Relaxed structures from a DFT study of MoCl4 adsorbed on Mo(111)

They can include metastable forms and reference structures, such as a clean host or a free molecule. Learned potentials proposed many of the starting structures, and made any amorphous part.

A slab (Cl4Mo85), relaxed in rev-vdW-DF2 with the first 42 atoms held:
89
Lattice="11.7814 0 0 -5.8907 10.203 0 0 0 25" pbc="T T F"
Mo 9.257 0.486 6
Mo 1.683 1.943 6
Mo 5.891 3.401 6
Mo -1.683 4.859 6
Mo 2.525 6.316 6
Mo 6.732 7.774 6
Mo -0.841 9.231 6
Mo 6.732 0.972 6.909
Mo -0.841 2.429 6.909
Mo 3.366 3.887 6.909
Mo 7.574 5.344 6.909
Mo 0 6.802 6.909
Mo 4.208 8.26 6.909
Mo -3.366 9.717 6.909
Mo 0 0 7.818
Mo 4.208 1.458 7.818
Mo 8.415 2.915 7.818
Mo 0.842 4.373 7.818
Mo 5.049 5.83 7.818
Mo -2.525 7.288 7.818
Mo 1.683 8.745 7.818
Mo 9.257 0.486 8.727
Mo 1.683 1.943 8.727
Mo 5.891 3.401 8.727
Mo -1.683 4.859 8.727
Mo 2.525 6.316 8.727
Mo 6.732 7.774 8.727
Mo -0.841 9.231 8.727
Mo 6.732 0.972 9.636
Mo -0.841 2.429 9.636
Mo 3.366 3.887 9.636
Mo 7.574 5.344 9.636
Mo 0 6.802 9.636
Mo 4.208 8.26 9.636
Mo -3.366 9.717 9.636
Mo 0 0 10.545
Mo 4.208 1.458 10.545
Mo 8.415 2.915 10.545
Mo 0.842 4.373 10.545
Mo 5.049 5.83 10.545
Mo -2.525 7.288 10.545
Mo 1.683 8.745 10.545
Mo 9.261 0.488 11.472
Mo 1.682 1.934 11.467
Mo 5.89 3.403 11.476
Mo -1.69 4.854 11.465
Mo 2.53 6.318 11.47
Mo 6.727 7.773 11.473
Mo -0.842 9.234 11.467
Mo -0.011 6.797 12.318
Mo 6.732 0.967 12.404
Mo -0.837 2.424 12.386
Mo 3.365 3.879 12.383
Mo 7.568 5.349 12.407
Mo 4.212 8.264 12.392
Mo -3.368 9.697 12.394
Mo 4.193 1.458 13.304
Mo 8.401 2.92 13.313
Mo 0.826 4.386 13.258
Mo 5.045 5.83 13.318
Mo -2.504 7.272 13.281
Mo 1.673 8.732 13.281
Mo 5.883 10.19 13.314
Mo 9.251 0.477 14.244
Mo 1.667 1.944 14.245
Mo -1.687 4.849 14.206
Mo 2.51 6.319 14.152
Mo -0.83 9.228 14.194
Mo 5.891 3.427 14.264
Mo 6.753 7.757 14.272
Mo 6.709 0.982 15.029
Mo -0.822 2.45 15.027
Mo 3.328 3.88 15.015
Mo -3.354 9.667 15.032
Mo 7.582 5.371 15.064
Mo 0.002 6.78 15.052
Mo 4.204 8.257 15.061
Mo 4.18 1.439 15.75
Mo 8.418 2.914 15.749
Mo 0.014 0.03 15.763
Mo 4.965 5.812 15.791
Mo 0.873 4.264 15.873
Mo -2.543 7.27 15.888
Mo 1.738 8.825 15.867
Mo 0.525 6.963 17.405
Cl 3.161 7.252 17.449
Cl 0.493 9.345 17.948
Cl -1.786 6.914 18.2
Cl 0.895 4.702 18.256

A slab (Cl4Mo85), relaxed in rev-vdW-DF2 with the first 42 atoms held:
89
Lattice="11.7814 0 0 -5.8907 10.203 0 0 0 25" pbc="T T F"
Mo 9.257 0.486 6
Mo 1.683 1.943 6
Mo 5.891 3.401 6
Mo -1.683 4.859 6
Mo 2.525 6.316 6
Mo 6.732 7.774 6
Mo -0.841 9.231 6
Mo 6.732 0.972 6.909
Mo -0.841 2.429 6.909
Mo 3.366 3.887 6.909
Mo 7.574 5.344 6.909
Mo 0 6.802 6.909
Mo 4.208 8.26 6.909
Mo -3.366 9.717 6.909
Mo 0 0 7.818
Mo 4.208 1.458 7.818
Mo 8.415 2.915 7.818
Mo 0.842 4.373 7.818
Mo 5.049 5.83 7.818
Mo -2.525 7.288 7.818
Mo 1.683 8.745 7.818
Mo 9.257 0.486 8.727
Mo 1.683 1.943 8.727
Mo 5.891 3.401 8.727
Mo -1.683 4.859 8.727
Mo 2.525 6.316 8.727
Mo 6.732 7.774 8.727
Mo -0.841 9.231 8.727
Mo 6.732 0.972 9.636
Mo -0.841 2.429 9.636
Mo 3.366 3.887 9.636
Mo 7.574 5.344 9.636
Mo 0 6.802 9.636
Mo 4.208 8.26 9.636
Mo -3.366 9.717 9.636
Mo 0 0 10.545
Mo 4.208 1.458 10.545
Mo 8.415 2.915 10.545
Mo 0.842 4.373 10.545
Mo 5.049 5.83 10.545
Mo -2.525 7.288 10.545
Mo 1.683 8.745 10.545
Mo 1.688 1.929 11.444
Mo 9.261 0.483 11.466
Mo 5.889 3.395 11.464
Mo -1.687 4.863 11.467
Mo 2.53 6.319 11.47
Mo 6.739 7.775 11.48
Mo -0.854 9.231 11.483
Mo 6.728 0.96 12.377
Mo -0.835 2.428 12.364
Mo 3.351 3.887 12.363
Mo 7.577 5.347 12.387
Mo -0.002 6.805 12.391
Mo 4.207 8.252 12.392
Mo -3.361 9.716 12.39
Mo 0.011 0.005 13.32
Mo 4.188 1.459 13.322
Mo 8.443 2.918 13.295
Mo 0.834 4.372 13.27
Mo 5.043 5.811 13.303
Mo -2.541 7.294 13.325
Mo 1.671 8.739 13.298
Mo 9.246 0.474 14.179
Mo 1.663 1.963 14.184
Mo 5.901 3.382 14.166
Mo -1.658 4.856 14.248
Mo 2.516 6.304 14.254
Mo 6.7 7.8 14.252
Mo -0.878 9.253 14.295
Mo 6.761 0.984 14.997
Mo 7.561 5.327 15.008
Mo -0.007 6.799 15.024
Mo 4.193 8.236 15.023
Mo -0.844 2.445 15.086
Mo 3.339 3.91 15.071
Mo -3.371 9.669 15.127
Mo 1.672 8.735 15.742
Mo 8.408 2.858 15.792
Mo 5.1 5.775 15.793
Mo -2.526 7.213 15.794
Mo 11.685 0.011 15.877
Mo 4.26 1.546 15.855
Mo 0.835 4.436 15.921
Mo 1.69 1.925 16.618
Cl 10.095 1.758 17.391
Cl 4.468 3.804 17.359
Cl -4.13 9.774 17.62
Cl 1.072 3.746 18.236
